Relaxed structures from a DFT study of a regular O atom near the interface of amorphous Al2O3 on β-Ga2O3(-201)

They can include metastable forms and reference structures, such as a clean host or a free molecule. Learned potentials proposed many of the starting structures, and made any amorphous part.

A reaction's end (Al48Ga60HO162, charge +1), relaxed in r2SCAN:
271
Lattice="10.5862 0 0 0.3246 10.5813 0 0 0 25.3893" pbc="T T T"
Al 0.533 9.991 0.033
Ga 1.746 4.331 0.234
Ga 3.736 6.703 0.217
Ga 9.964 2.318 0.327
Ga 6.08 8.748 0.278
Ga 7.94 0.201 0.479
O 3.469 4.867 0.715
O 5.503 7.004 0.799
O 1.096 2.749 0.972
O 0.454 5.557 1.044
O 7.702 9.147 1.104
O 4.802 9.972 1.124
O 9.685 0.53 1.184
O 3.929 1.931 1.233
O 6.239 4.047 1.163
O 8.425 6.156 1.172
O 6.719 1.461 1.28
O 2.663 7.73 1.273
O 10.543 8.532 1.32
O 1.912 10.468 1.302
O 8.837 3.412 1.377
Ga 6.507 5.91 2.038
Ga 4.37 3.802 2.082
Ga 2.12 1.665 2.192
Ga 1.089 7.2 2.223
Ga 8.766 8.05 2.234
Ga 3.243 9.306 2.207
Ga 5.102 0.833 2.453
Ga 7.311 2.925 2.51
Ga 9.422 4.968 2.477
Ga 0.321 10.146 2.639
O 2.81 3.249 3.144
O 4.967 5.347 3.106
O 7.165 7.394 3.159
O 3.356 0.418 3.3
O 5.542 2.554 3.341
O 9.939 6.736 3.262
O 7.704 4.661 3.361
O 2.12 6.055 3.407
O 4.337 8.21 3.42
O 1.55 8.864 3.407
O 0.686 1.132 3.457
O 10.566 3.942 3.541
O 9.326 9.486 3.473
O 6.503 10.277 3.511
O 8.379 1.784 3.596
Ga 3.821 6.524 3.97
Ga 6.03 8.56 4.037
Ga 1.698 4.386 4.059
Ga 7.839 0.126 4.169
Ga 10.059 2.287 4.161
Ga 9.783 6.894 5.144
Ga 3.216 0.54 5.161
Ga 5.402 2.662 5.208
Ga 7.587 4.783 5.221
Ga 1.411 8.97 5.257
O 4.923 0.969 5.715
O 7.106 3.09 5.745
O 9.298 5.212 5.717
O 0.884 7.289 5.73
O 3.099 9.446 5.749
O 4.242 3.857 5.936
O 1.517 4.5 5.924
O 6.428 5.976 5.94
O 3.691 6.619 5.867
O 8.627 8.068 5.943
O 5.888 8.724 5.909
O 7.711 0.272 6.004
O 2.079 1.73 5.963
O 9.897 2.402 6
O 10.815 10.182 5.976
Ga 4.872 5.393 6.949
Ga 0.525 1.145 6.994
Ga 8.126 2.036 7.021
Ga 2.697 3.264 6.975
Ga 10.31 4.151 6.991
Ga 1.92 6.241 6.958
Ga 7.074 7.499 6.967
Ga 4.118 8.363 6.951
Ga 9.255 9.598 6.991
Ga 6.274 10.493 6.983
O 9.334 0.781 8.007
O 6.564 1.454 8.008
O 0.934 2.908 7.996
O 8.748 3.581 8.013
O 3.119 5.027 7.984
O 0.367 5.67 8
O 5.293 7.128 7.977
O 2.544 7.788 7.955
O 7.477 9.233 7.993
O 4.734 9.9 7.986
O 1.558 0.067 8.217
O 3.738 2.195 8.203
O 5.908 4.323 8.207
O 8.102 6.425 8.211
O 10.288 8.525 8.215
Ga 3.254 0.513 8.766
Ga 5.416 2.651 8.793
Ga 7.59 4.765 8.808
Ga 9.793 6.852 8.797
Ga 1.397 8.964 8.776
Ga 5.167 7.244 9.845
Ga 9.194 0.899 9.864
Ga 0.784 3.037 9.857
Ga 2.974 5.143 9.855
Ga 7.346 9.352 9.857
O 0.303 1.349 10.411
O 2.486 3.46 10.404
O 4.666 5.577 10.432
O 6.858 7.673 10.425
O 9.036 9.797 10.418
O 3.116 0.631 10.626
O 8.031 2.098 10.631
O 10.202 4.229 10.626
O 3.996 8.431 10.61
O 1.249 9.083 10.634
O 6.179 10.559 10.607
O 5.287 2.761 10.655
O 7.463 4.882 10.673
O 1.815 6.329 10.655
O 9.658 6.979 10.662
Ga 1.342 0.267 11.629
Ga 6.472 1.512 11.64
Ga 4.631 9.971 11.619
Ga 3.519 2.396 11.66
Ga 8.656 3.643 11.655
Ga 5.685 4.515 11.704
Ga 0.245 5.753 11.681
Ga 7.876 6.615 11.714
Ga 2.445 7.861 11.652
Ga 10.072 8.722 11.667
O 1.973 1.794 12.644
O 10.694 10.272 12.635
O 4.715 1.146 12.713
O 6.91 3.272 12.73
O 4.114 3.941 12.666
O 6.307 6.051 12.709
O 8.514 8.157 12.672
O 2.861 9.595 12.667
O 7.498 0.431 12.846
O 9.692 2.569 12.844
O 1.276 4.664 12.849
O 9.092 5.39 12.778
O 0.666 7.515 12.78
O 5.659 8.9 12.84
O 3.442 6.835 12.943
Ga 9.199 0.885 13.347
Ga 0.805 2.986 13.391
Ga 2.946 5.139 13.439
Ga 7.346 9.332 13.413
Ga 5.139 7.256 13.461
Al 2.757 9.702 14.434
Al 4.636 1.169 14.51
Al 6.846 3.342 14.519
Al 9.094 5.456 14.601
Al 0.525 7.609 14.591
O 6.26 1.725 15.01
O 4.411 10.118 14.969
O 8.493 3.83 15.098
O 10.732 5.94 15.112
O 1.26 0.212 15.154
O 9.047 0.959 15.191
O 0.707 2.894 15.225
O 5.627 4.496 15.188
O 2.131 8.204 15.158
O 3.484 2.267 15.335
O 2.844 5.021 15.25
O 7.968 6.642 15.323
O 5.292 7.344 15.316
O 7.22 9.457 15.263
O 9.947 8.721 15.393
Al 6.385 6.031 15.91
Al 1.823 1.688 16.007
Al 4.024 3.857 16.045
Al 7.272 0.625 16.106
Al 9.605 2.684 16.209
Al 5.519 9.017 16.175
Al 10.462 10.316 16.166
Al 1.307 5.113 16.421
Al 8.411 8.271 16.423
Al 2.302 8.265 16.958
O 5.614 0.096 17.096
O 0.069 1.333 17.124
O 7.927 2.169 17.123
O 10.413 4.141 17.176
O 8.681 10.15 17.235
O 1.459 6.738 17.34
O 3.913 9.003 17.31
O 2.586 4.114 17.403
O 6.877 5.205 17.391
O 6.684 8.047 17.36
O 0.993 9.405 17.456
O 2.569 1.006 17.556
O 5.049 3.441 17.607
O 9.243 7.167 17.703
Al 4.051 0.113 17.926
Al 6.916 3.369 18.062
Al 1.039 0.381 18.275
Al 8.16 5.903 18.359
Al 3.783 4.077 18.648
Al 0.254 7.407 18.662
Al 7.72 0.544 18.794
Al 10.151 4.064 18.903
O 8.396 4.213 18.991
Al 6.554 8.231 19.126
O 6.539 1.942 19.226
O 4.304 5.593 19.413
O 10.606 5.723 19.535
O 2 7.85 19.606
O 4.313 0.381 19.701
O 7.409 6.75 19.736
O 7.454 9.62 19.712
O 0.411 2.816 19.815
O 1.113 0.109 19.944
O 9.068 0.667 19.891
O 4.854 8.185 19.863
O 10.216 8.549 19.929
O 3.462 2.965 19.999
Al 3.45 7.04 20.056
Al 5.119 2.026 20.308
Al 1.872 3.044 20.782
Al 4.377 9.633 20.819
Al 10.492 1.241 20.876
Al 1.157 9.059 20.85
Al 8.994 9.62 20.857
O 5.659 3.773 21.11
Al 5.114 5.407 21.08
Al 0.256 5.822 21.276
Al 7.946 6.537 21.411
O 1.57 4.628 21.585
O 3.647 6.248 21.701
O 2.894 9.312 21.767
O 1.572 1.772 21.902
O 9.169 5.268 21.851
O 10.564 10.222 21.914
O 5.391 1.508 22.006
O 6.265 6.41 22.023
O 0.853 7.313 22.001
O 8.579 8.062 21.955
O 5.535 9.332 22.129
O 9.501 2.219 22.222
O 8.134 10.569 22.351
Al 6.155 0.109 22.779
Al 5.683 3.146 22.826
Al 8.932 3.744 22.911
Al 2.739 5.047 22.91
Al 5.669 7.775 23.017
Al 9.282 0.668 23.225
O 4.431 4.464 23.342
O 7.247 3.731 23.521
Al 1.781 1.788 23.63
Al 3.111 9.412 23.55
Al 0.972 7.394 23.738
Al 8.695 8.341 23.703
O 2.126 3.513 23.954
O 3.09 0.544 24.073
O 7.022 7.974 24.122
O 4.245 8.07 24.096
O 2.159 6.149 24.207
O 9.874 7.068 24.25
O 0.29 1.068 24.332
H 4.334 4.192 24.278
O 1.544 8.97 24.259
O 5.371 2.374 24.447
O 9.814 4.173 24.403
O 9.467 9.769 24.427
O 6.194 10.458 24.52
O 8.316 1.688 24.68
Al 4.512 0.948 25.168
Al 6.908 2.878 25.209
Al 9.617 5.68 25.309

A reaction's end (Al48Ga60HO162, charge +1), relaxed in HSE06:
271
Lattice="10.5862 0 0 0.3246 10.5813 0 0 0 25.3893" pbc="T T T"
Al 0.533 9.997 0.03
Ga 1.742 4.338 0.231
Ga 3.731 6.712 0.215
Ga 9.959 2.326 0.328
Ga 6.079 8.759 0.269
Ga 7.948 0.209 0.485
O 3.466 4.875 0.702
O 5.5 7.015 0.783
O 1.095 2.753 0.96
O 0.452 5.564 1.037
O 7.702 9.155 1.091
O 4.8 9.979 1.125
O 9.688 0.536 1.178
O 3.929 1.933 1.231
O 6.239 4.047 1.159
O 8.427 6.158 1.174
O 6.716 1.467 1.273
O 2.663 7.734 1.279
O 10.542 8.539 1.326
O 1.908 10.472 1.305
O 8.842 3.417 1.387
Ga 6.502 5.923 2.027
Ga 4.367 3.811 2.072
Ga 2.114 1.673 2.189
Ga 1.086 7.209 2.223
Ga 8.763 8.062 2.234
Ga 3.24 9.314 2.204
Ga 5.096 0.842 2.449
Ga 7.307 2.935 2.503
Ga 9.413 4.976 2.477
Ga 0.321 10.152 2.636
O 2.803 3.264 3.127
O 4.958 5.361 3.086
O 7.156 7.409 3.143
O 3.351 0.427 3.3
O 5.539 2.561 3.338
O 9.933 6.745 3.262
O 0.675 1.145 3.445
O 7.699 4.668 3.362
O 2.117 6.063 3.408
O 4.334 8.216 3.421
O 1.543 8.873 3.41
O 10.562 3.952 3.543
O 9.317 9.504 3.461
O 6.499 10.286 3.508
O 8.372 1.795 3.596
Ga 3.817 6.531 3.965
Ga 6.026 8.57 4.033
Ga 1.693 4.395 4.054
Ga 7.833 0.138 4.168
Ga 10.051 2.298 4.157
Ga 9.788 6.891 5.147
Ga 3.221 0.537 5.162
Ga 5.407 2.66 5.207
Ga 7.59 4.78 5.222
Ga 1.414 8.968 5.259
O 4.926 0.968 5.71
O 7.107 3.09 5.742
O 9.3 5.211 5.714
O 0.888 7.288 5.726
O 3.102 9.444 5.745
O 4.252 3.85 5.948
O 1.525 4.497 5.92
O 3.698 6.615 5.863
O 5.894 8.72 5.905
O 7.714 0.269 6.003
O 2.086 1.722 5.973
O 9.901 2.4 5.998
O 6.436 5.969 5.953
O 8.636 8.062 5.953
O 10.823 10.176 5.987
Ga 0.527 1.144 6.995
Ga 8.126 2.036 7.023
Ga 2.7 3.263 6.974
Ga 10.311 4.15 6.992
Ga 4.874 5.392 6.95
Ga 1.921 6.24 6.958
Ga 7.077 7.499 6.967
Ga 4.12 8.363 6.951
Ga 9.257 9.597 6.993
Ga 6.276 10.493 6.983
O 2.54 7.793 7.945
O 9.332 0.784 8.008
O 6.559 1.46 7.999
O 0.932 2.911 7.997
O 8.744 3.587 8.004
O 3.118 5.03 7.987
O 0.362 5.675 7.99
O 5.291 7.131 7.979
O 7.475 9.235 7.995
O 4.73 9.906 7.975
O 1.559 0.067 8.222
O 3.738 2.195 8.209
O 5.909 4.323 8.214
O 8.103 6.426 8.218
O 10.289 8.524 8.221
Ga 3.253 0.513 8.767
Ga 5.415 2.652 8.794
Ga 7.59 4.767 8.809
Ga 9.793 6.853 8.798
Ga 1.397 8.965 8.777
Ga 5.174 7.237 9.849
Ga 9.2 0.892 9.867
Ga 0.791 3.029 9.859
Ga 2.98 5.136 9.859
Ga 7.352 9.345 9.86
O 0.309 1.343 10.408
O 2.491 3.454 10.403
O 4.672 5.57 10.43
O 6.862 7.668 10.425
O 9.041 9.791 10.417
O 3.124 0.621 10.628
O 8.04 2.086 10.644
O 10.213 4.217 10.639
O 4.007 8.418 10.625
O 1.258 9.074 10.636
O 6.189 10.547 10.621
O 5.295 2.751 10.658
O 7.471 4.874 10.675
O 1.826 6.317 10.672
O 9.668 6.972 10.664
Ga 1.346 0.261 11.63
Ga 6.476 1.505 11.646
Ga 4.636 9.964 11.624
Ga 3.524 2.39 11.664
Ga 8.661 3.636 11.658
Ga 5.689 4.509 11.708
Ga 0.25 5.746 11.686
Ga 7.88 6.61 11.717
Ga 2.451 7.855 11.659
Ga 10.077 8.716 11.67
O 1.971 1.793 12.636
O 10.692 10.273 12.626
O 4.716 1.144 12.719
O 6.912 3.27 12.735
O 4.113 3.941 12.658
O 6.307 6.05 12.702
O 8.511 8.158 12.665
O 2.862 9.591 12.672
O 9.694 2.563 12.849
O 9.096 5.389 12.781
O 0.665 7.515 12.788
O 5.662 8.897 12.85
O 7.501 0.426 12.855
O 1.278 4.658 12.858
O 3.446 6.829 12.955
Ga 9.201 0.881 13.35
Ga 0.806 2.98 13.392
Ga 2.947 5.133 13.442
Ga 7.348 9.329 13.417
Ga 5.144 7.252 13.464
Al 2.76 9.695 14.437
Al 4.639 1.164 14.517
Al 6.851 3.337 14.524
Al 9.101 5.452 14.603
Al 0.524 7.608 14.597
O 6.263 1.721 15.013
O 4.412 10.114 14.972
O 8.499 3.828 15.098
O 10.736 5.94 15.117
O 1.263 0.201 15.157
O 9.051 0.95 15.193
O 0.708 2.873 15.222
O 5.633 4.489 15.196
O 2.129 8.202 15.163
O 3.488 2.259 15.347
O 2.845 5.007 15.251
O 7.976 6.635 15.329
O 5.307 7.339 15.316
O 7.226 9.452 15.266
O 9.947 8.718 15.402
Al 6.394 6.024 15.909
Al 1.823 1.674 16.006
Al 7.277 0.623 16.109
Al 4.024 3.852 16.057
Al 9.611 2.678 16.207
Al 5.527 9.012 16.178
Al 10.464 10.314 16.169
Al 1.318 5.116 16.427
Al 8.411 8.27 16.429
Al 2.299 8.268 16.961
O 5.611 0.088 17.093
O 0.071 1.326 17.123
O 7.931 2.173 17.113
O 10.431 4.133 17.174
O 8.677 10.154 17.241
O 1.458 6.742 17.343
O 3.913 8.998 17.307
O 2.604 4.131 17.41
O 6.877 5.208 17.393
O 6.689 8.046 17.365
O 0.992 9.404 17.459
O 2.567 0.996 17.554
O 5.054 3.447 17.617
O 9.242 7.169 17.709
Al 4.05 0.104 17.918
Al 6.922 3.369 18.056
Al 1.038 0.378 18.274
Al 8.155 5.908 18.359
Al 3.793 4.084 18.659
Al 0.254 7.405 18.665
Al 7.717 0.535 18.799
Al 10.152 4.068 18.897
O 8.4 4.217 18.976
Al 6.556 8.229 19.129
O 6.543 1.94 19.217
O 4.301 5.595 19.434
O 10.6 5.725 19.535
O 2.003 7.85 19.609
O 4.312 0.381 19.693
O 7.408 6.749 19.738
O 7.456 9.615 19.715
O 0.403 2.82 19.816
O 1.104 0.115 19.943
O 9.059 0.663 19.9
O 4.854 8.188 19.862
O 10.221 8.55 19.929
O 3.459 2.966 20
Al 3.451 7.044 20.069
Al 5.122 2.026 20.299
Al 1.865 3.045 20.778
Al 1.157 9.062 20.843
Al 4.376 9.636 20.812
Al 10.484 1.242 20.878
Al 8.998 9.617 20.857
O 5.657 3.769 21.105
Al 5.1 5.4 21.101
Al 0.247 5.822 21.275
Al 7.94 6.535 21.412
O 1.565 4.631 21.577
O 3.642 6.254 21.711
O 2.893 9.317 21.759
O 1.56 1.78 21.9
O 9.161 5.264 21.85
O 8.581 8.057 21.949
O 10.561 10.222 21.912
O 5.403 1.502 21.993
O 6.258 6.412 22.025
O 0.848 7.308 22.001
O 5.529 9.337 22.122
O 9.491 2.217 22.227
O 8.134 10.55 22.367
Al 6.153 0.105 22.778
Al 5.68 3.134 22.815
Al 8.922 3.742 22.915
Al 2.723 5.051 22.905
Al 5.664 7.784 23.012
Al 9.282 0.667 23.227
O 4.412 4.442 23.312
O 7.236 3.72 23.517
Al 3.108 9.417 23.542
Al 1.769 1.796 23.627
Al 0.966 7.4 23.735
Al 8.692 8.358 23.691
O 2.108 3.523 23.95
O 3.079 0.551 24.068
O 7.019 7.992 24.109
O 4.24 8.077 24.088
H 4.324 4.181 24.248
O 2.154 6.157 24.202
O 9.868 7.078 24.247
O 0.284 1.073 24.331
O 1.544 8.974 24.256
O 5.361 2.372 24.438
O 9.793 4.183 24.404
O 9.472 9.774 24.429
O 6.172 10.458 24.511
O 8.313 1.692 24.684
Al 4.502 0.949 25.165
Al 6.895 2.871 25.204
Al 9.614 5.691 25.307

A reaction's end (Al48Ga60HO162, charge +1), relaxed in HSE06:
271
Lattice="10.5862 0 0 0.3246 10.5813 0 0 0 25.3893" pbc="T T T"
Al 0.468 9.95 0.041
Ga 6.027 8.712 0.21
Ga 9.883 2.3 0.346
Ga 1.7 4.333 0.344
Ga 3.714 6.673 0.277
Ga 7.864 0.186 0.442
O 3.403 4.87 0.788
O 5.478 6.98 0.805
O 1 2.754 1.015
O 0.405 5.562 1.039
O 7.649 9.118 1.056
O 4.771 9.957 1.099
O 9.612 0.509 1.172
O 6.642 1.462 1.24
O 3.876 1.904 1.233
O 6.191 4.025 1.161
O 8.382 6.139 1.187
O 2.619 7.72 1.288
O 10.499 8.523 1.324
O 1.855 10.458 1.308
O 8.817 3.424 1.412
Ga 4.341 3.79 2.102
Ga 6.476 5.907 2.054
Ga 2.067 1.655 2.195
Ga 8.713 8.057 2.224
Ga 3.205 9.305 2.196
Ga 1.046 7.215 2.254
Ga 5.054 0.825 2.444
Ga 7.271 2.926 2.48
Ga 9.375 4.972 2.503
Ga 10.856 10.148 2.636
O 2.762 3.242 3.138
O 4.933 5.345 3.112
O 7.128 7.401 3.158
O 3.313 0.405 3.297
O 5.503 2.547 3.336
O 9.901 6.741 3.267
O 0.628 1.133 3.449
O 7.656 4.662 3.368
O 2.086 6.05 3.416
O 4.3 8.204 3.415
O 1.497 8.865 3.412
O 9.27 9.493 3.454
O 6.464 10.276 3.496
O 8.329 1.788 3.585
O 10.529 3.951 3.562
Ga 3.787 6.522 3.975
Ga 5.99 8.564 4.032
Ga 1.664 4.382 4.069
Ga 7.794 0.132 4.166
Ga 10.008 2.293 4.155
Ga 3.198 0.53 5.164
Ga 5.384 2.655 5.208
Ga 7.562 4.777 5.229
Ga 9.763 6.889 5.154
Ga 1.389 8.964 5.264
O 4.904 0.962 5.704
O 7.084 3.084 5.742
O 9.274 5.208 5.715
O 0.866 7.282 5.728
O 3.08 9.436 5.742
O 4.231 3.849 5.948
O 1.505 4.494 5.93
O 3.675 6.613 5.869
O 5.871 8.719 5.904
O 7.691 0.267 6
O 2.067 1.72 5.969
O 9.877 2.397 5.997
O 6.414 5.97 5.958
O 8.616 8.063 5.957
O 10.8 10.175 5.986
Ga 0.508 1.143 6.994
Ga 8.108 2.035 7.025
Ga 2.683 3.26 6.979
Ga 10.292 4.149 6.994
Ga 4.855 5.391 6.956
Ga 1.903 6.239 6.965
Ga 7.057 7.5 6.971
Ga 4.101 8.362 6.954
Ga 9.237 9.598 6.995
Ga 6.257 10.493 6.984
O 2.523 7.794 7.946
O 9.317 0.786 8.008
O 6.541 1.459 7.997
O 0.918 2.91 7.996
O 8.726 3.587 8.003
O 3.106 5.031 7.991
O 0.344 5.674 7.99
O 5.277 7.134 7.982
O 7.46 9.238 7.995
O 4.712 9.907 7.972
O 1.546 0.067 8.217
O 3.727 2.195 8.207
O 5.897 4.323 8.213
O 8.09 6.427 8.216
O 10.276 8.526 8.218
Ga 3.239 0.515 8.769
Ga 5.402 2.653 8.798
Ga 7.577 4.769 8.811
Ga 9.779 6.856 8.798
Ga 1.383 8.968 8.779
Ga 9.2 0.9 9.869
Ga 0.793 3.035 9.861
Ga 2.985 5.142 9.866
Ga 5.176 7.243 9.854
Ga 7.352 9.353 9.863
O 0.312 1.347 10.404
O 2.495 3.458 10.403
O 4.677 5.575 10.432
O 6.867 7.674 10.423
O 9.044 9.797 10.413
O 3.125 0.627 10.627
O 8.041 2.098 10.64
O 10.219 4.225 10.637
O 4.011 8.426 10.627
O 1.261 9.08 10.636
O 6.191 10.558 10.62
O 5.297 2.76 10.659
O 7.476 4.883 10.676
O 1.832 6.326 10.672
O 9.672 6.98 10.662
Ga 1.353 0.27 11.631
Ga 6.481 1.516 11.648
Ga 4.642 9.973 11.626
Ga 3.531 2.4 11.669
Ga 8.666 3.645 11.658
Ga 5.697 4.519 11.715
Ga 0.258 5.754 11.685
Ga 7.889 6.62 11.717
Ga 2.457 7.862 11.664
Ga 10.084 8.725 11.669
O 1.979 1.802 12.635
O 10.701 10.281 12.623
O 4.726 1.157 12.718
O 6.925 3.285 12.738
O 4.121 3.952 12.661
O 6.318 6.06 12.703
O 8.521 8.168 12.661
O 2.871 9.6 12.67
O 7.514 0.437 12.845
O 9.707 2.571 12.84
O 9.115 5.406 12.775
O 0.679 7.527 12.787
O 5.675 8.905 12.845
O 1.291 4.67 12.859
O 3.458 6.837 12.958
Ga 9.213 0.891 13.347
Ga 0.815 2.991 13.389
Ga 7.361 9.342 13.415
Ga 2.959 5.142 13.455
Ga 5.157 7.262 13.466
Al 2.783 9.712 14.436
Al 4.662 1.184 14.519
Al 6.881 3.357 14.533
Al 9.134 5.475 14.597
Al 0.55 7.626 14.597
O 6.288 1.737 15.003
O 4.436 10.13 14.957
O 8.537 3.856 15.079
O 10.768 5.96 15.121
O 1.287 0.219 15.156
O 9.08 0.959 15.187
O 0.729 2.888 15.218
O 5.661 4.505 15.212
O 2.151 8.219 15.162
O 2.871 5.021 15.264
O 8.01 6.654 15.327
O 5.337 7.352 15.315
O 7.26 9.468 15.261
O 3.518 2.283 15.356
O 9.978 8.736 15.406
Al 6.429 6.044 15.917
Al 1.85 1.693 16.002
Al 7.304 0.651 16.109
Al 4.056 3.872 16.086
Al 9.636 2.708 16.204
Al 5.559 9.029 16.166
Al 10.494 10.336 16.167
Al 1.355 5.138 16.44
Al 8.446 8.276 16.422
Al 2.322 8.293 16.958
O 5.634 0.099 17.066
O 0.099 1.353 17.125
O 7.967 2.229 17.061
O 10.481 4.152 17.184
O 8.706 10.181 17.241
O 6.732 8.059 17.349
O 3.938 9.013 17.286
O 2.649 4.156 17.429
O 6.914 5.225 17.396
O 1.496 6.763 17.357
O 2.598 1.014 17.546
O 1.023 9.433 17.463
O 5.089 3.473 17.657
O 9.288 7.182 17.713
Al 4.081 0.114 17.904
Al 6.968 3.373 18.069
Al 1.072 0.408 18.272
Al 8.201 5.913 18.357
Al 3.81 4.067 18.705
Al 0.298 7.404 18.684
Al 7.774 0.503 18.807
Al 10.203 4.078 18.908
O 8.451 4.221 18.969
Al 6.613 8.235 19.114
O 6.609 1.88 19.159
O 4.218 5.534 19.614
O 10.639 5.734 19.558
O 2.068 7.889 19.622
O 4.353 0.394 19.669
O 7.46 6.766 19.724
O 7.521 9.6 19.719
O 4.912 8.256 19.789
O 1.144 0.17 19.947
O 9.11 0.659 19.902
O 0.453 2.872 19.885
O 3.493 2.931 20.026
Al 3.556 7.12 20.048
O 10.287 8.552 19.953
Al 5.212 2.023 20.269
Al 1.215 9.124 20.818
Al 4.39 9.671 20.798
Al 10.499 1.274 20.893
Al 1.936 3.069 20.853
Al 9.039 9.592 20.868
O 5.852 3.682 20.97
Al 5.062 5.235 21.258
Al 0.243 5.784 21.303
Al 7.943 6.492 21.398
O 1.649 4.682 21.622
O 3.819 6.67 21.787
O 2.89 9.373 21.76
O 9.164 5.217 21.855
O 8.615 8.01 21.941
O 10.589 10.226 21.919
O 5.39 1.459 21.977
O 1.542 1.808 21.958
O 6.299 6.314 22.026
O 0.91 7.212 22.064
O 5.502 9.298 22.119
O 9.464 2.194 22.24
O 8.13 10.507 22.346
O 4.266 4.413 22.721
Al 2.839 5.45 22.71
Al 6.145 0.06 22.756
Al 5.585 3.126 22.753
Al 8.856 3.706 22.92
Al 5.546 7.682 22.919
Al 9.259 0.635 23.218
O 7.153 3.695 23.514
Al 3.081 9.334 23.548
Al 1.757 1.61 23.654
Al 8.624 8.318 23.682
Al 0.908 7.346 23.793
O 6.928 7.971 24.043
O 3.068 0.442 24.088
O 4.222 8.045 24.14
O 2.325 3.243 24.195
O 2.143 6.088 24.221
H 3.295 3.283 24.271
O 9.804 7.037 24.267
O 1.503 8.924 24.271
O 0.242 1.02 24.352
O 5.192 2.419 24.403
O 9.774 4.14 24.4
O 9.422 9.736 24.416
O 6.195 10.491 24.506
O 8.258 1.689 24.678
Al 4.479 0.913 25.17
Al 6.763 2.86 25.165
Al 9.553 5.641 25.319
